Relaxed structures from a DFT study of interstitial Al in OsAl (Pm-3m)

They can include metastable forms and reference structures, such as a clean host or a free molecule. Learned potentials proposed many of the starting structures, and made any amorphous part.

A periodic cell (54 Al and 54 Os atoms), relaxed in r2SCAN:
108
Lattice="8.993 8.993 0 8.993 0 8.993 8.993 -8.993 0" pbc="T T T"
Al 5.995 -5.995 0
Al 8.993 -5.995 0
Al 2.998 -2.998 0
Al 5.995 -2.998 0
Al 8.993 -2.998 0
Al 11.991 -2.998 0
Al 0 0 0
Al 2.998 0 0
Al 5.995 0 0
Al 8.993 0 0
Al 11.991 0 0
Al 14.988 0 0
Al 2.998 2.998 0
Al 5.995 2.998 0
Al 8.993 2.998 0
Al 11.991 2.998 0
Al 5.995 5.995 0
Al 8.993 5.995 0
Os 10.492 -7.494 1.499
Os 7.494 -4.497 1.499
Os 10.492 -4.497 1.499
Os 13.489 -4.497 1.499
Os 4.497 -1.499 1.499
Os 7.494 -1.499 1.499
Os 10.492 -1.499 1.499
Os 13.489 -1.499 1.499
Os 16.487 -1.499 1.499
Os 4.497 1.499 1.499
Os 7.494 1.499 1.499
Os 10.492 1.499 1.499
Os 13.489 1.499 1.499
Os 16.487 1.499 1.499
Os 7.494 4.497 1.499
Os 10.492 4.497 1.499
Os 13.489 4.497 1.499
Os 10.492 7.494 1.499
Al 8.993 -5.995 2.998
Al 11.991 -5.995 2.998
Al 5.995 -2.998 2.998
Al 8.993 -2.998 2.998
Al 11.991 -2.998 2.998
Al 14.988 -2.998 2.998
Al 2.998 0 2.998
Al 5.995 0 2.998
Al 8.993 0 2.998
Al 11.991 0 2.998
Al 14.988 0 2.998
Al 17.986 0 2.998
Al 5.995 2.998 2.998
Al 8.993 2.998 2.998
Al 11.991 2.998 2.998
Al 14.988 2.998 2.998
Al 8.993 5.995 2.998
Al 11.991 5.995 2.998
Os 13.489 -7.494 4.497
Os 10.492 -4.497 4.497
Os 13.489 -4.497 4.497
Os 16.487 -4.496 4.497
Os 7.494 -1.499 4.497
Os 10.492 -1.499 4.497
Os 13.489 -1.499 4.497
Os 16.487 -1.499 4.497
Os 19.485 -1.499 4.497
Os 7.494 1.499 4.497
Os 10.492 1.499 4.497
Os 13.489 1.499 4.497
Os 16.487 1.499 4.497
Os 19.485 1.499 4.497
Os 10.492 4.497 4.497
Os 13.489 4.497 4.497
Os 16.487 4.496 4.497
Os 13.489 7.494 4.497
Al 11.991 -5.995 5.995
Al 14.988 -5.995 5.995
Al 8.993 -2.998 5.995
Al 11.991 -2.998 5.995
Al 14.988 -2.998 5.995
Al 17.986 -2.998 5.995
Al 5.995 0 5.995
Al 8.993 0 5.995
Al 11.991 0 5.995
Al 14.988 0 5.995
Al 17.986 0 5.995
Al 20.984 0 5.995
Al 8.993 2.998 5.995
Al 11.991 2.998 5.995
Al 14.988 2.998 5.995
Al 17.986 2.998 5.995
Al 11.991 5.995 5.995
Al 14.988 5.995 5.995
Os 16.487 -7.494 7.494
Os 13.489 -4.497 7.494
Os 16.487 -4.496 7.494
Os 19.485 -4.497 7.494
Os 10.492 -1.499 7.494
Os 13.489 -1.499 7.494
Os 16.487 -1.499 7.494
Os 19.485 -1.499 7.494
Os 22.482 -1.499 7.494
Os 10.492 1.499 7.494
Os 13.489 1.499 7.494
Os 16.487 1.499 7.494
Os 19.485 1.499 7.494
Os 22.483 1.499 7.494
Os 13.489 4.497 7.494
Os 16.487 4.496 7.494
Os 19.485 4.497 7.494
Os 16.487 7.494 7.494

A periodic cell (55 Al and 54 Os atoms), relaxed in r2SCAN:
109
Lattice="8.993 8.993 0 8.993 0 8.993 8.993 -8.993 0" pbc="T T T"
Al 6.032 -6.031 0
Al 8.998 -5.86 0
Al 2.96 -2.959 0
Al 6.006 -2.986 0
Al 9.005 -2.997 0
Al 11.987 -2.993 0
Al 3.131 0.006 0
Al 5.995 0.014 0
Al 8.993 0.001 0
Al 11.991 -0.011 0
Al 14.854 -0.003 0
Al 0.751 0.753 0
Al 3.021 3.022 0
Al 5.998 2.996 0
Al 8.981 2.999 0
Al 11.979 2.988 0
Al 8.988 5.863 0
Al 5.971 5.973 0
Al 8.241 8.243 -0.001
Os 16.584 1.403 1.45
Os 10.395 7.593 1.45
Os 7.489 -4.488 1.491
Os 10.521 -4.503 1.527
Os 13.489 -4.495 1.486
Os 4.504 -1.502 1.491
Os 7.499 -1.492 1.498
Os 10.501 -1.506 1.499
Os 13.497 -1.526 1.527
Os 4.489 1.53 1.527
Os 7.485 1.509 1.499
Os 10.486 1.494 1.499
Os 13.482 1.505 1.491
Os 7.465 4.506 1.527
Os 10.496 4.49 1.491
Os 13.489 4.498 1.472
Os 10.674 -7.31 1.815
Os 16.304 -1.681 1.815
Al 14.984 -5.99 3.022
Al 6.012 -2.979 2.965
Al 8.996 -2.999 2.99
Al 11.994 -3 3.022
Al 5.992 0.005 2.99
Al 8.992 0.001 2.987
Al 11.993 -0.002 2.99
Al 17.985 0.001 3.044
Al 14.946 0.069 3.031
Al 8.989 3.002 2.99
Al 11.973 2.982 2.965
Al 15.027 2.96 2.95
Al 17.918 3.041 3.031
Al 9.06 5.955 3.031
Al 11.951 6.036 2.95
Al 12.032 8.927 3.031
Al 12.124 -5.861 3.118
Al 14.855 -3.13 3.118
Os 13.489 4.498 4.37
Os 13.494 -7.486 4.516
Os 10.498 -4.49 4.516
Os 16.48 -4.5 4.516
Os 7.487 -1.504 4.486
Os 10.487 -1.493 4.48
Os 13.484 -1.505 4.516
Os 16.48 -1.504 4.507
Os 19.48 -1.494 4.512
Os 7.498 1.496 4.48
Os 10.498 1.506 4.486
Os 13.495 1.507 4.477
Os 16.491 1.496 4.512
Os 19.49 1.506 4.506
Os 10.498 4.503 4.477
Os 16.48 4.493 4.476
Os 13.484 7.488 4.477
Os 13.489 -4.495 4.623
Al 8.992 0.001 5.948
Al 12.124 3.132 5.874
Al 14.855 5.863 5.875
Al 14.946 -8.924 5.961
Al 15.027 -6.033 6.042
Al 17.918 -5.952 5.961
Al 9.06 -3.038 5.961
Al 11.951 -2.957 6.042
Al 15.005 -2.979 6.028
Al 17.989 -2.999 6.003
Al 12.032 -0.066 5.961
Al 14.985 0.005 6.003
Al 17.985 0.001 6.005
Al 20.986 -0.002 6.003
Al 14.984 3.003 5.971
Al 17.982 3.002 6.003
Al 20.966 2.981 6.027
Al 11.994 5.993 5.971
Os 10.675 1.683 7.177
Os 16.304 7.312 7.177
Os 16.584 -7.59 7.543
Os 13.489 -4.496 7.52
Os 16.482 -4.488 7.501
Os 19.514 -4.503 7.465
Os 13.497 -1.502 7.501
Os 16.492 -1.492 7.494
Os 19.494 -1.506 7.493
Os 22.49 -1.527 7.466
Os 10.394 -1.4 7.543
Os 13.481 1.529 7.465
Os 16.478 1.509 7.493
Os 19.479 1.494 7.494
Os 22.475 1.505 7.501
Os 13.489 4.498 7.507
Os 16.458 4.506 7.466
Os 19.489 4.49 7.501

A periodic cell (55 Al and 54 Os atoms), relaxed in r2SCAN:
109
Lattice="8.993 8.993 0 8.993 0 8.993 8.993 -8.993 0" pbc="T T T"
Al 8.955 -5.971 0.002
Al 11.971 -5.86 0.001
Al 8.982 -2.993 0
Al 11.964 -2.997 0
Al 14.963 -2.986 0
Al 3.734 -0.75 0.003
Al 6.114 -0.003 0
Al 8.978 -0.011 0.001
Al 11.976 0.001 0
Al 14.974 0.013 0
Al 17.837 0.006 0.001
Al 5.943 2.961 0
Al 8.99 2.987 0.001
Al 11.988 2.999 0
Al 14.971 2.995 0
Al 11.98 5.863 0
Al 9.016 6.034 0
Os 7.479 -4.495 1.486
Os 10.448 -4.503 1.528
Os 13.48 -4.488 1.492
Os 7.472 -1.527 1.527
Os 10.468 -1.507 1.5
Os 13.469 -1.492 1.498
Os 16.465 -1.503 1.492
Os 4.385 1.403 1.45
Os 7.487 1.505 1.492
Os 10.483 1.494 1.5
Os 13.484 1.509 1.5
Os 16.48 1.529 1.527
Os 7.48 4.497 1.473
Os 10.472 4.49 1.492
Os 13.504 4.506 1.527
Os 10.574 7.593 1.45
Os 10.296 -7.311 1.815
Os 4.667 -1.682 1.816
Al 12.044 -5.952 3.032
Al 8.974 -3 3.022
Al 11.973 -2.999 2.99
Al 14.956 -2.979 2.965
Al 17.929 -0.067 3.032
Al 8.975 -0.002 2.99
Al 11.976 0.001 2.988
Al 14.976 0.004 2.99
Al 20.97 0 3.045
Al 6.022 0.069 3.032
Al 5.941 2.96 2.951
Al 8.995 2.982 2.966
Al 11.98 3.002 2.99
Al 14.977 3.003 3.022
Al 9.018 6.036 2.951
Al 11.909 5.955 3.032
Al 17.838 3.131 3.118
Al 15.108 5.862 3.119
Os 16.472 -4.495 4.371
Os 13.471 -7.497 4.513
Os 10.47 -4.49 4.516
Os 13.482 -4.5 4.478
Os 7.484 -1.505 4.516
Os 10.481 -1.494 4.481
Os 13.481 -1.504 4.486
Os 16.477 -1.505 4.477
Os 19.474 -1.494 4.513
Os 7.474 1.507 4.477
Os 10.471 1.506 4.487
Os 13.471 1.496 4.481
Os 16.467 1.507 4.516
Os 19.464 1.506 4.506
Os 10.47 4.503 4.477
Os 13.482 4.493 4.516
Os 13.482 7.488 4.508
Os 16.473 4.497 4.623
Al 17.837 -5.86 5.873
Al 15.107 -3.129 5.876
Al 11.976 0.001 5.949
Al 14.978 -5.99 5.971
Al 9.018 -2.957 6.043
Al 11.909 -3.038 5.962
Al 17.967 -3 5.971
Al 20.966 -2.999 6.003
Al 8.937 -0.067 5.961
Al 17.968 -0.002 6.003
Al 20.969 0.001 6.006
Al 23.969 0.005 6.004
Al 15.015 0.068 5.962
Al 12.044 3.04 5.962
Al 14.934 2.96 6.043
Al 17.989 2.981 6.028
Al 20.972 3.002 6.003
Al 14.957 6.013 6.028
Os 13.657 -1.68 7.179
Os 10.293 1.684 7.177
Os 16.481 -7.464 7.466
Os 13.503 -4.488 7.466
Os 16.473 -4.496 7.507
Os 19.441 -4.504 7.466
Os 16.465 -1.526 7.467
Os 19.461 -1.507 7.494
Os 22.462 -1.492 7.495
Os 10.574 -1.401 7.543
Os 13.378 1.403 7.543
Os 16.48 1.505 7.502
Os 19.476 1.494 7.494
Os 22.477 1.509 7.494
Os 13.48 4.505 7.502
Os 16.473 4.497 7.521
Os 19.465 4.49 7.502
Os 16.465 7.49 7.502
Al 14.997 -3.02 8.992
Al 11.225 0.752 8.991
